Relaxed structures from a DFT study of the Σ29 (423)[11-2] symmetric tilt grain boundary in rock-salt TiN

They can include metastable forms and reference structures, such as a clean host or a free molecule. Learned potentials proposed many of the starting structures, and made any amorphous part.

One form of the boundary (62 N and 62 Ti atoms), relaxed in r2SCAN:
124
Lattice="5.1833 0 0 1.7278 9.3044 0 0 0 25.3541" pbc="T T T"
N 4.791 2.536 0.036
Ti 5.655 7.184 0.022
N 2.196 1.096 0.437
Ti 3.068 5.744 0.415
Ti 5.648 4.303 0.806
N 6.516 8.961 0.805
Ti 3.075 2.868 1.22
N 3.928 7.51 1.207
Ti 0.489 1.403 1.644
N 1.321 6.068 1.59
N 3.92 4.617 1.992
Ti 4.81 9.277 2.004
N 1.337 3.175 2.401
Ti 2.169 7.846 2.354
N 3.937 1.728 2.801
Ti 4.755 6.339 2.819
N 1.333 0.317 3.157
Ti 2.194 4.984 3.163
Ti 4.749 3.504 3.623
N 5.688 8.124 3.591
Ti 2.232 2.048 4.007
N 3.052 6.684 3.986
Ti 4.86 0.708 4.421
N 5.617 5.266 4.403
Ti 3.901 8.464 4.541
N 3.042 3.855 4.576
Ti 1.4 7.045 5.07
N 0.538 2.35 5.183
N 3.092 0.723 5.847
Ti 1.373 4.052 5.763
Ti 3.951 5.338 5.845
N 2.251 8.723 5.761
N 2.988 3.746 6.997
Ti 3.826 8.299 7.058
Ti 4.661 0.289 7.195
N 5.557 5.091 7.22
Ti 2.286 1.891 7.485
N 3.059 6.565 7.594
Ti 4.632 3.432 8.083
N 5.572 8.037 8.063
Ti 2.123 4.944 8.344
N 1.242 0.231 8.37
N 3.863 1.615 8.727
Ti 4.785 6.269 8.743
N 1.259 3.066 9.165
Ti 2.106 7.717 9.188
N 3.857 4.52 9.559
Ti 4.688 9.213 9.591
Ti 0.384 1.289 9.904
N 1.269 5.954 9.983
Ti 2.949 2.756 10.343
N 3.859 7.412 10.376
Ti 5.594 4.199 10.761
N 6.442 8.853 10.756
N 2.099 0.996 11.145
Ti 3.003 5.627 11.122
N 4.711 2.434 11.514
Ti 5.598 7.088 11.531
N 2.128 3.879 11.931
Ti 2.986 8.534 11.955
Ti 3.852 0.671 12.308
N 4.717 5.326 12.32
Ti 1.257 2.12 12.699
N 2.12 6.768 12.713
Ti 3.843 3.561 13.092
N 4.715 8.208 13.114
N 0.395 0.344 13.482
Ti 1.263 5.001 13.483
N 2.983 1.795 13.884
Ti 3.836 6.436 13.897
N 5.59 3.236 14.267
Ti 6.422 7.901 14.321
Ti 2.101 0.028 14.681
N 2.991 4.688 14.669
Ti 4.742 1.458 15.031
N 5.574 6.129 15.078
Ti 2.156 2.965 15.497
N 2.974 7.576 15.478
Ti 4.717 4.321 15.841
N 5.578 8.988 15.834
N 1.223 1.181 16.268
Ti 2.163 5.801 16.3
N 3.859 2.62 16.663
Ti 4.679 7.256 16.684
N 1.294 4.038 17.08
Ti 2.051 8.597 17.098
Ti 3.01 0.84 17.218
N 3.869 5.45 17.253
Ti 5.511 2.26 17.747
N 6.373 6.954 17.86
N 4.66 0.582 18.439
Ti 5.538 5.253 18.44
Ti 2.96 3.966 18.522
N 3.819 8.581 18.524
Ti 3.086 1.005 19.735
N 3.923 5.559 19.674
N 1.354 4.213 19.897
Ti 2.25 9.016 19.872
Ti 4.625 7.413 20.162
N 3.852 2.739 20.271
N 1.339 1.267 20.74
Ti 2.279 5.872 20.76
Ti 4.788 4.36 21.021
N 5.669 9.074 21.047
Ti 2.126 3.035 21.42
N 3.048 7.689 21.404
N 5.652 6.239 21.842
Ti 4.805 1.587 21.865
N 3.054 4.784 22.236
Ti 2.223 0.092 22.268
Ti 6.527 8.016 22.581
N 5.643 3.35 22.66
Ti 3.962 6.548 23.02
N 3.052 1.892 23.053
N 0.469 0.451 23.433
Ti 1.317 5.105 23.438
Ti 3.908 3.677 23.799
N 4.812 8.308 23.822
Ti 1.314 2.216 24.208
N 2.2 6.87 24.191
Ti 3.925 0.77 24.632
N 4.783 5.425 24.609
N 2.194 3.978 24.997
Ti 3.059 8.634 24.985

One form of the boundary (62 N and 62 Ti atoms), relaxed in r2SCAN:
124
Lattice="5.1833 0 0 1.7278 9.3044 0 0 0 25.3542" pbc="T T T"
N 2.099 0.996 0.356
Ti 3.003 5.627 0.379
Ti 5.594 4.199 0.741
N 6.442 8.853 0.745
N 3.859 7.412 1.125
Ti 2.949 2.756 1.158
N 1.269 5.954 1.518
Ti 0.384 1.289 1.597
N 3.857 4.52 1.942
Ti 4.688 9.213 1.911
N 1.259 3.066 2.337
Ti 2.106 7.717 2.314
N 3.863 1.615 2.775
Ti 4.785 6.269 2.758
N 1.242 0.231 3.131
Ti 2.123 4.944 3.157
Ti 4.632 3.432 3.418
N 5.572 8.037 3.438
N 3.059 6.565 3.907
Ti 2.286 1.891 4.016
Ti 4.661 0.289 4.306
N 5.557 5.091 4.281
Ti 3.826 8.299 4.443
N 2.988 3.746 4.504
N 3.092 0.723 5.655
Ti 1.373 4.052 5.738
Ti 3.951 5.338 5.657
N 2.251 8.723 5.74
N 0.538 2.35 6.318
Ti 1.4 7.045 6.432
N 3.042 3.855 6.926
Ti 3.901 8.464 6.961
Ti 4.86 0.708 7.08
N 5.617 5.266 7.098
Ti 2.232 2.048 7.495
N 3.052 6.684 7.515
Ti 4.749 3.504 7.878
N 5.688 8.124 7.911
N 1.333 0.317 8.344
Ti 2.194 4.984 8.338
N 3.937 1.728 8.7
Ti 4.755 6.339 8.682
N 1.337 3.175 9.1
Ti 2.169 7.846 9.147
N 3.92 4.617 9.509
Ti 4.81 9.277 9.497
Ti 0.489 1.403 9.857
N 1.321 6.068 9.912
Ti 3.075 2.868 10.282
N 3.928 7.51 10.294
Ti 5.648 4.303 10.695
N 6.516 8.961 10.696
N 2.196 1.096 11.064
Ti 3.068 5.744 11.086
N 4.791 2.536 11.465
Ti 5.655 7.184 11.48
N 2.194 3.978 11.859
Ti 3.059 8.634 11.87
Ti 3.925 0.77 12.223
N 4.783 5.425 12.247
Ti 1.314 2.216 12.647
N 2.2 6.87 12.665
N 4.812 8.308 13.033
Ti 3.908 3.677 13.056
N 0.469 0.451 13.422
Ti 1.317 5.105 13.418
N 3.052 1.892 13.802
Ti 3.962 6.548 13.835
N 5.643 3.35 14.195
Ti 6.527 8.016 14.274
Ti 2.223 0.092 14.588
N 3.054 4.784 14.619
Ti 4.805 1.587 14.991
N 5.652 6.239 15.014
Ti 2.126 3.035 15.435
N 3.048 7.689 15.452
Ti 4.788 4.36 15.834
N 5.669 9.074 15.808
N 1.339 1.267 16.115
Ti 2.279 5.872 16.095
N 3.852 2.739 16.584
Ti 4.625 7.413 16.693
N 1.354 4.213 16.958
Ti 2.25 9.016 16.983
Ti 3.085 1.005 17.121
N 3.923 5.559 17.181
Ti 2.96 3.966 18.334
N 3.82 8.581 18.332
N 4.66 0.582 18.417
Ti 5.538 5.253 18.415
N 6.373 6.954 18.995
Ti 5.511 2.26 19.109
Ti 3.01 0.84 19.638
N 3.869 5.45 19.603
N 1.294 4.038 19.775
Ti 2.051 8.597 19.758
N 3.859 2.62 20.192
Ti 4.679 7.256 20.172
N 1.223 1.181 20.588
Ti 2.163 5.801 20.555
Ti 4.717 4.321 21.015
N 5.578 8.988 21.021
Ti 2.156 2.965 21.359
N 2.974 7.576 21.377
Ti 4.742 1.458 21.825
N 5.574 6.129 21.777
Ti 2.101 0.028 22.174
N 2.991 4.688 22.186
Ti 6.422 7.901 22.534
N 5.59 3.236 22.589
N 2.983 1.795 22.972
Ti 3.836 6.436 22.959
N 0.395 0.344 23.373
Ti 1.263 5.001 23.372
N 4.715 8.208 23.742
Ti 3.843 3.561 23.763
N 2.12 6.768 24.142
Ti 1.257 2.12 24.157
Ti 3.852 0.671 24.547
N 4.717 5.326 24.536
N 2.128 3.879 24.924
Ti 2.986 8.534 24.901
N 4.711 2.434 25.342
Ti 5.598 7.088 25.324

One form of the boundary (62 N and 62 Ti atoms), relaxed in r2SCAN:
124
Lattice="5.1833 0 0 1.7278 9.3044 0 0 0 25.5183" pbc="T T T"
N 3.469 1.843 0.01
Ti 4.348 6.502 0.008
N 0.86 0.399 0.386
Ti 1.749 5.034 0.436
Ti 4.343 3.602 0.78
N 5.204 8.255 0.794
Ti 1.718 2.14 1.194
N 2.622 6.813 1.184
Ti 4.343 0.699 1.604
N 5.204 5.37 1.563
Ti 3.442 8.612 1.948
N 2.611 3.937 1.973
N 5.198 2.472 2.359
Ti 6.081 7.103 2.396
N 2.616 1.035 2.763
Ti 3.561 5.721 2.825
Ti 0.887 4.333 3.17
N 1.756 8.902 3.185
Ti 3.378 2.837 3.44
N 4.306 7.475 3.48
Ti 1.001 1.324 3.998
N 1.813 5.966 3.978
N 4.331 4.54 4.29
Ti 5.137 9.078 4.267
N 1.773 3.116 4.654
Ti 2.527 7.802 4.665
N 1.804 0.13 5.543
Ti 5.204 3.31 5.6
Ti 2.612 4.758 5.56
N 6.05 7.951 5.606
N 4.377 1.53 6.019
Ti 5.329 6.242 6.166
N 4.252 4.424 6.935
Ti 5.179 9.078 6.946
Ti 0.848 0.969 7.182
N 1.717 5.784 7.25
Ti 3.52 2.604 7.718
N 4.381 7.262 7.674
N 1.698 8.78 8.124
Ti 0.801 4.097 8.16
Ti 3.408 5.574 8.338
N 2.548 0.888 8.421
N 5.161 2.302 8.843
Ti 6.108 6.996 8.835
N 2.573 3.768 9.222
Ti 3.45 8.404 9.182
Ti 4.278 0.6 9.638
N 5.158 5.224 9.624
Ti 1.689 1.987 9.97
N 2.596 6.651 10.021
Ti 4.275 3.458 10.435
N 5.176 8.1 10.406
N 0.848 0.232 10.8
Ti 1.727 4.882 10.797
N 3.412 1.689 11.209
Ti 4.303 6.319 11.162
N 0.837 3.133 11.594
Ti 1.705 7.79 11.604
N 3.436 4.574 11.997
Ti 4.31 9.217 11.988
Ti 5.163 1.357 12.366
N 6.028 6.019 12.361
Ti 2.563 2.802 12.768
N 3.442 7.462 12.769
N 6.051 8.905 13.145
Ti 5.162 4.271 13.196
Ti 2.568 5.702 13.539
N 1.707 1.049 13.553
N 4.289 2.492 13.943
Ti 5.193 7.165 13.954
N 1.707 3.934 14.322
Ti 2.568 8.606 14.363
Ti 3.469 0.693 14.707
N 4.3 5.367 14.733
N 1.713 6.833 15.118
Ti 0.83 2.201 15.155
N 4.295 8.269 15.522
Ti 3.35 3.584 15.585
N 5.155 0.403 15.944
Ti 6.024 4.972 15.929
N 2.605 1.829 16.239
Ti 3.533 6.468 16.199
N 5.099 3.338 16.737
Ti 5.91 7.98 16.758
Ti 1.774 0.226 17.026
N 2.581 4.764 17.049
Ti 4.384 1.503 17.424
N 5.139 6.188 17.413
Ti 4.299 4.547 18.319
N 5.107 9.174 18.303
N 0.861 1.354 18.365
Ti 1.707 5.995 18.359
N 2.534 7.774 18.778
Ti 1.582 3.062 18.926
Ti 1.733 0.226 19.705
N 2.659 4.881 19.694
Ti 6.063 8.335 19.941
N 5.194 3.52 20.009
N 2.53 2.042 20.433
Ti 3.391 6.701 20.478
N 5.214 0.524 20.883
Ti 6.11 5.208 20.919
Ti 3.503 3.73 21.098
N 4.363 8.416 21.181
Ti 0.803 2.308 21.594
N 1.75 7.002 21.602
Ti 3.461 0.901 21.941
N 4.338 5.536 21.981
N 1.753 4.081 22.383
Ti 2.633 8.704 22.397
Ti 5.222 7.318 22.729
N 4.315 2.654 22.78
N 1.736 1.204 23.165
Ti 2.637 5.847 23.195
Ti 5.184 4.422 23.556
N 6.063 9.072 23.559
Ti 2.608 2.985 23.921
N 3.499 7.616 23.968
Ti 5.206 1.514 24.363
N 6.074 6.172 24.353
Ti 2.601 0.088 24.747
N 3.475 4.731 24.756
N 0.883 3.286 25.12
Ti 1.748 7.948 25.125

One form of the boundary (122 N and 122 Ti atoms), relaxed in r2SCAN:
244
Lattice="10.3667 0 0 -3.4556 9.3044 0 0 0 25.0344" pbc="T T T"
N 3.822 2.125 0.11
N 9.003 2.117 0.118
Ti -0.507 6.772 0.113
Ti 4.684 6.763 0.106
N 1.24 0.675 0.506
N 6.407 0.686 0.488
Ti 2.093 5.333 0.488
Ti 7.287 5.316 0.53
Ti -0.482 3.894 0.861
Ti 4.693 3.895 0.906
N 0.376 8.535 0.886
N 5.543 8.538 0.888
Ti 2.113 2.426 1.287
Ti 7.292 2.44 1.298
N -2.239 7.083 1.312
N 2.946 7.106 1.275
Ti 4.706 0.976 1.727
Ti 9.89 0.989 1.681
N 0.355 5.64 1.682
N 5.53 5.647 1.686
Ti 3.809 8.884 2.042
N 2.972 4.193 2.081
N 8.137 4.209 2.072
Ti -1.342 8.84 2.075
N 0.396 2.76 2.436
N 5.565 2.754 2.489
Ti 1.217 7.383 2.489
Ti 6.336 7.4 2.49
N 8.121 1.32 2.848
N 2.984 1.314 2.851
Ti -1.367 5.959 2.908
Ti 3.777 5.99 2.858
Ti 1.255 4.551 3.241
N -3.084 9.177 3.241
Ti 6.324 4.552 3.319
N 2.103 9.174 3.275
Ti 9.024 3.066 3.59
N 4.659 7.736 3.643
Ti 3.879 3.059 3.712
N -0.499 7.69 3.658
Ti 1.303 1.606 4.053
N 2.089 6.3 4.092
N 7.269 6.262 4.104
Ti 6.411 1.713 4.188
Ti 3.781 0.171 4.366
Ti 9.007 0.294 4.419
N -0.524 4.883 4.414
N 4.656 4.921 4.402
N 7.304 3.392 4.732
Ti -2.317 8.089 4.742
Ti 2.998 8.072 4.665
N 2.164 3.36 4.846
N -0.437 1.917 5.209
N 4.703 1.849 5.286
Ti 0.423 6.498 5.261
Ti 5.702 6.449 5.452
N 7.224 0.445 5.596
N 2.099 0.491 5.581
Ti 8.04 4.918 5.576
Ti 2.966 5.062 5.576
Ti 0.327 3.649 5.718
N 6.408 8.392 5.765
Ti 3.143 2.314 6.449
Ti 0.471 0.72 6.944
N 3.923 4.044 6.938
N 1.341 5.407 6.941
Ti 5.676 0.847 6.981
N -1.198 4.07 6.984
N 6.619 5.516 7.02
Ti -0.376 8.705 6.986
Ti 4.83 8.712 6.971
N 4.021 6.963 7.373
N -1.172 6.984 7.495
Ti 8.361 2.379 7.581
Ti 5.583 3.807 7.917
N 1.366 8.488 7.937
Ti 0.51 3.805 8.201
N 6.519 8.491 8.152
N 2.185 0.592 8.295
N 7.391 0.606 8.335
Ti 3.105 5.27 8.302
Ti 8.328 5.343 8.307
N 4.86 2.024 8.641
Ti 0.565 6.686 8.599
Ti 5.715 6.658 8.623
N -0.358 2.016 8.693
Ti 3.022 8.148 9.05
N 7.428 3.46 9.061
Ti -2.151 8.109 9.082
N 2.21 3.518 9.18
Ti 3.967 0.371 9.445
N 4.837 4.909 9.445
Ti 9.145 0.321 9.539
N -0.358 4.973 9.543
Ti 1.395 1.686 9.829
Ti 6.57 1.694 9.861
N 2.232 6.382 9.873
N 7.408 6.363 9.885
Ti 3.923 3.162 10.203
Ti 9.123 3.167 10.338
N -0.356 7.832 10.267
N 4.814 7.805 10.274
Ti 6.556 4.606 10.623
N 2.217 9.271 10.647
Ti 1.37 4.669 10.721
N -2.951 9.271 10.683
Ti 3.973 6.031 11.014
N 3.09 1.411 11.054
N 8.265 1.411 11.094
Ti -1.203 6.05 11.055
N 5.685 2.853 11.429
Ti 1.38 7.52 11.436
Ti 6.56 7.493 11.447
N 0.501 2.855 11.475
N 3.1 4.297 11.843
Ti 3.953 8.946 11.836
Ti -1.237 8.954 11.842
N 8.265 4.302 11.859
Ti 4.813 1.096 12.222
N 5.67 5.736 12.219
Ti -0.376 1.08 12.255
N 0.495 5.756 12.265
Ti 2.227 2.542 12.623
Ti 7.418 2.533 12.63
N -2.092 7.188 12.635
N 3.09 7.18 12.627
Ti -0.376 3.989 13.047
Ti 4.818 3.971 13.005
N 0.504 8.619 13.005
N 5.671 8.629 13.023
N 1.368 0.766 13.406
N 6.535 0.769 13.403
Ti 2.218 5.409 13.423
Ti 7.393 5.41 13.378
N 3.965 2.199 13.792
N 9.15 2.221 13.83
Ti -0.38 6.865 13.815
Ti 4.798 6.879 13.804
N 1.381 3.657 14.204
N 6.557 3.665 14.199
Ti -2.979 8.315 14.198
Ti 2.205 8.329 14.244
Ti 3.102 0.42 14.56
Ti 8.253 0.465 14.592
N -1.226 5.096 14.589
N 3.94 5.112 14.598
Ti 0.576 1.904 15.007
Ti 5.694 1.921 15.007
N 1.346 6.55 15.006
N 6.515 6.544 14.953
Ti 3.134 3.315 15.376
Ti 8.278 3.345 15.426
N -1.21 7.985 15.365
N 3.927 7.99 15.368
N 4.808 0.13 15.793
N 9.995 0.127 15.758
Ti 0.587 4.753 15.836
Ti 5.656 4.754 15.758
Ti -2.113 6.238 16.107
N 2.252 1.568 16.16
N 7.41 1.614 16.175
Ti 3.032 6.245 16.229
N -0.358 3.043 16.622
N 4.823 3.004 16.609
Ti 5.608 7.698 16.57
Ti 0.5 7.592 16.705
N 2.255 4.383 16.919
N 7.435 4.421 16.931
Ti -2.096 9.011 16.936
Ti 3.13 9.134 16.883
Ti 3.914 1.232 17.182
N -0.393 5.913 17.25
Ti 9.229 1.215 17.259
N 4.747 5.944 17.363
N 7.348 7.387 17.727
Ti 6.488 2.806 17.778
N 2.209 7.456 17.803
Ti 1.209 2.855 17.969
Ti 3.945 4.243 18.093
Ti -1.129 4.387 18.093
N 4.812 8.813 18.099
N -0.313 8.859 18.113
Ti 6.584 5.655 18.235
N 0.503 0.913 18.282
Ti 3.768 6.99 18.966
Ti 2.082 0.592 19.489
Ti 7.287 0.599 19.504
N 0.292 3.788 19.537
N 5.57 3.897 19.459
N 8.109 5.235 19.501
N 2.988 5.26 19.455
Ti 1.235 8.457 19.498
Ti 6.44 8.585 19.461
N 2.89 2.341 19.89
N 8.084 2.32 20.013
Ti -1.45 6.925 20.098
Ti 1.328 5.497 20.434
N 5.545 0.816 20.454
N 0.392 0.814 20.669
Ti 6.401 5.499 20.719
Ti -1.417 3.961 20.824
Ti 3.806 4.034 20.819
N 4.726 8.713 20.812
N -0.48 8.698 20.852
Ti 1.197 2.647 21.14
Ti 6.346 2.619 21.116
N 2.051 7.28 21.158
N 7.269 7.289 21.211
Ti 3.889 1.157 21.567
Ti 9.062 1.196 21.599
N -0.517 5.845 21.578
N 4.701 5.786 21.697
N 2.074 4.396 21.962
Ti 2.944 8.933 21.962
N 7.27 4.331 22.06
Ti -2.234 8.983 22.056
Ti 5.516 7.618 22.346
N -0.497 2.942 22.402
N 4.679 2.922 22.39
Ti 0.341 7.611 22.378
Ti 2.988 6.143 22.72
N 2.097 1.499 22.791
N 7.267 1.472 22.784
Ti -2.212 6.138 22.855
Ti 0.355 4.699 23.14
N 4.694 0.033 23.164
N 9.862 0.034 23.201
Ti 5.541 4.635 23.238
Ti 2.938 3.274 23.532
Ti 8.115 3.254 23.572
N -1.354 7.893 23.611
N 3.821 7.894 23.571
N 1.226 6.451 23.946
Ti 0.352 1.811 23.964
Ti 5.531 1.785 23.953
N 6.41 6.449 23.992
Ti 2.959 0.359 24.353
Ti 8.148 0.35 24.359
N -1.354 5.002 24.376
N 3.811 5.008 24.361
N 1.241 3.569 24.736
Ti 2.098 8.208 24.739
N 6.416 3.548 24.782
Ti 7.287 8.224 24.773

One form of the boundary (62 N and 62 Ti atoms), relaxed in r2SCAN:
124
Lattice="5.1833 0 0 1.7278 9.3044 0 0 0 25.2986" pbc="T T T"
N 3.513 1.765 0.184
Ti 4.394 6.428 0.203
N 0.917 0.325 0.57
Ti 1.773 4.986 0.584
Ti 4.355 3.546 0.929
N 5.237 8.182 0.989
Ti 1.795 2.083 1.359
N 2.633 6.75 1.395
N 5.216 5.324 1.749
Ti 4.402 0.61 1.762
N 2.648 3.874 2.125
Ti 3.484 8.527 2.174
N 5.237 2.405 2.503
Ti 6.069 7.072 2.636
N 2.662 0.949 2.907
Ti 3.518 5.634 3.001
Ti 0.921 4.273 3.282
N 1.814 8.783 3.395
Ti 3.462 2.705 3.672
N 4.364 7.373 3.813
Ti 0.976 1.229 4.132
N 1.769 5.955 4.279
N 4.346 4.504 4.432
Ti 5.254 9.201 4.424
N 1.763 3.064 4.582
Ti 2.736 7.713 4.911
N 4.445 1.498 5.454
N 1.858 0.143 5.683
Ti 5.269 3.265 5.723
Ti 2.585 4.637 5.747
Ti 5.301 6.084 5.777
N 1.681 3.006 6.902
N 4.273 4.46 7.028
Ti 5.137 9.025 7.06
Ti 0.939 1.075 7.196
N 1.685 5.859 7.265
N 4.372 7.342 7.664
Ti 3.323 2.751 7.896
N 1.668 8.834 8.12
Ti 0.779 4.171 8.219
Ti 3.442 5.717 8.381
N 2.549 0.921 8.498
Ti 6.087 7.026 8.805
N 5.12 2.37 8.966
Ti 3.368 8.494 9.237
N 2.554 3.855 9.346
Ti 4.253 0.636 9.702
N 5.12 5.314 9.694
Ti 1.653 2.019 10.098
N 2.56 6.726 10.063
N 5.145 8.168 10.459
Ti 4.27 3.542 10.558
N 0.806 0.292 10.875
Ti 1.689 4.967 10.865
Ti 4.289 6.412 11.223
N 3.397 1.753 11.281
N 0.822 3.196 11.668
Ti 1.697 7.861 11.658
N 3.41 4.649 12.065
Ti 4.27 9.292 12.062
Ti 5.117 1.445 12.44
N 5.992 6.094 12.432
N 3.398 7.539 12.833
Ti 2.517 2.876 12.852
Ti 5.138 4.319 13.234
N 5.994 8.979 13.219
N 1.674 1.123 13.638
Ti 2.556 5.758 13.579
N 4.278 2.555 14.045
Ti 5.116 7.222 14.008
N 1.695 3.98 14.398
Ti 2.51 8.694 14.411
Ti 3.427 0.777 14.823
N 4.263 5.43 14.775
N 1.674 6.9 15.152
Ti 0.842 2.233 15.286
N 4.249 8.356 15.557
Ti 3.393 3.67 15.65
Ti 5.99 5.031 15.931
N 5.097 0.521 16.044
Ti 3.449 6.6 16.321
N 2.548 1.931 16.463
Ti 5.935 8.075 16.782
N 5.142 3.349 16.929
Ti 1.657 0.103 17.073
N 2.565 4.801 17.081
N 5.148 6.241 17.232
Ti 4.175 1.592 17.56
N 2.466 7.807 18.104
N 5.053 9.161 18.332
Ti 1.61 3.22 18.427
Ti 4.326 4.668 18.397
Ti 1.642 6.039 18.372
N 5.23 6.298 19.551
Ti 1.775 0.279 19.709
N 2.638 4.844 19.678
Ti 5.972 8.229 19.845
N 5.226 3.446 19.915
N 2.539 1.963 20.313
Ti 3.589 6.554 20.546
N 5.243 0.471 20.77
Ti 6.132 5.133 20.869
Ti 3.469 3.587 21.031
N 4.363 8.384 21.147
Ti 0.824 2.278 21.454
N 1.791 6.934 21.615
Ti 3.543 0.811 21.886
N 4.358 5.449 21.995
N 1.792 3.99 22.343
Ti 2.658 8.668 22.352
N 4.351 2.579 22.713
Ti 5.258 7.286 22.748
N 1.766 1.136 23.108
Ti 2.642 5.762 23.207
Ti 5.222 4.338 23.514
N 6.105 9.012 23.524
Ti 2.622 2.893 23.873
N 3.514 7.551 23.93
Ti 5.214 1.443 24.307
N 6.089 6.108 24.317
Ti 2.641 0.013 24.711
N 3.502 4.655 24.714
N 0.919 3.21 25.082
Ti 1.794 7.86 25.09

The cleaved cell (62 N and 62 Ti atoms, net moment 2 μB), relaxed in r2SCAN:
124
Lattice="5.1833 0 0 1.7278 9.3044 0 0 0 38.3541" pbc="T T F"
N 3.071 0.679 6.746
Ti 3.891 5.386 6.86
N 3.047 3.761 7.395
Ti 3.966 8.428 7.469
Ti 4.623 0.483 7.85
N 5.502 5.123 7.776
Ti 2.274 1.998 7.999
N 3.045 6.581 8.094
Ti 4.699 3.43 8.624
N 5.563 8.096 8.56
Ti 1.995 4.867 8.839
N 1.262 0.178 8.874
N 3.837 1.624 9.286
Ti 4.758 6.311 9.363
Ti 2.143 7.671 9.634
N 1.279 3.065 9.665
N 3.866 4.505 10.108
Ti 4.669 9.203 10.123
Ti 0.409 1.301 10.451
N 1.276 5.955 10.484
Ti 2.971 2.745 10.852
N 3.84 7.415 10.888
Ti 5.616 4.209 11.286
N 6.448 8.851 11.269
N 2.118 0.997 11.682
Ti 2.983 5.635 11.656
N 4.716 2.431 12.038
Ti 5.591 7.081 12.025
N 2.133 3.871 12.449
Ti 2.996 8.523 12.456
N 4.717 5.327 12.843
Ti 3.852 0.673 12.86
Ti 1.249 2.111 13.227
N 2.12 6.762 13.233
Ti 3.842 3.557 13.602
N 4.716 8.2 13.63
N 0.396 0.339 13.998
Ti 1.265 5.002 14.02
N 2.984 1.793 14.41
Ti 3.849 6.437 14.432
N 5.595 3.233 14.787
Ti 6.431 7.899 14.822
Ti 2.094 0.032 15.2
N 2.996 4.688 15.187
Ti 4.751 1.465 15.556
N 5.575 6.13 15.603
Ti 2.166 2.959 16.014
N 2.978 7.571 15.996
Ti 4.713 4.32 16.354
N 5.582 8.984 16.352
N 1.225 1.179 16.792
Ti 2.159 5.802 16.821
N 3.859 2.615 17.186
Ti 4.686 7.242 17.199
N 1.298 4.037 17.6
Ti 2.06 8.593 17.614
Ti 3.009 0.834 17.739
N 3.871 5.446 17.774
Ti 5.507 2.263 18.265
N 6.377 6.953 18.377
N 4.663 0.578 18.959
Ti 2.972 3.968 19.039
Ti 5.543 5.248 18.97
N 3.823 8.583 19.054
N 3.927 5.556 20.195
Ti 3.089 1.004 20.259
N 1.357 4.208 20.418
Ti 2.255 9.012 20.39
Ti 4.637 7.404 20.687
N 3.854 2.735 20.798
N 1.343 1.262 21.262
Ti 2.284 5.869 21.282
Ti 4.783 4.357 21.551
N 5.672 9.072 21.565
Ti 2.125 3.037 21.942
N 3.049 7.688 21.925
Ti 4.813 1.58 22.391
N 5.652 6.235 22.369
Ti 2.227 0.085 22.794
N 3.056 4.78 22.758
Ti 6.517 8.016 23.104
N 5.648 3.347 23.181
Ti 3.958 6.546 23.545
N 3.053 1.89 23.575
Ti 1.33 5.104 23.948
N 0.467 0.448 23.953
Ti 3.918 3.679 24.31
N 4.812 8.303 24.349
Ti 1.311 2.21 24.73
N 2.202 6.86 24.718
N 4.786 5.417 25.137
Ti 3.919 0.764 25.156
N 2.192 3.98 25.517
Ti 3.058 8.631 25.483
N 4.79 2.528 25.902
Ti 5.655 7.18 25.889
N 2.193 1.088 26.314
Ti 3.068 5.742 26.344
Ti 5.63 4.287 26.698
N 6.507 8.957 26.673
Ti 3.095 2.872 27.068
N 3.926 7.511 27.084
Ti 0.456 1.397 27.517
N 1.319 6.07 27.469
N 3.937 4.612 27.877
Ti 4.797 9.26 27.907
N 1.341 3.164 28.244
Ti 2.148 7.874 28.224
N 3.942 1.724 28.688
Ti 4.81 6.323 28.721
Ti 2.24 4.968 28.996
N 1.317 0.284 29.073
Ti 4.654 3.531 29.518
N 5.651 8.137 29.482
Ti 2.173 2.089 29.732
N 3.038 6.754 29.791
N 5.705 5.241 30.265
Ti 4.936 0.66 30.362
Ti 3.825 8.448 30.501
N 2.979 3.781 30.58
Ti 1.442 7.084 30.882
N 0.525 2.418 30.965
Ti 1.368 4.045 31.498
N 2.273 8.64 31.608
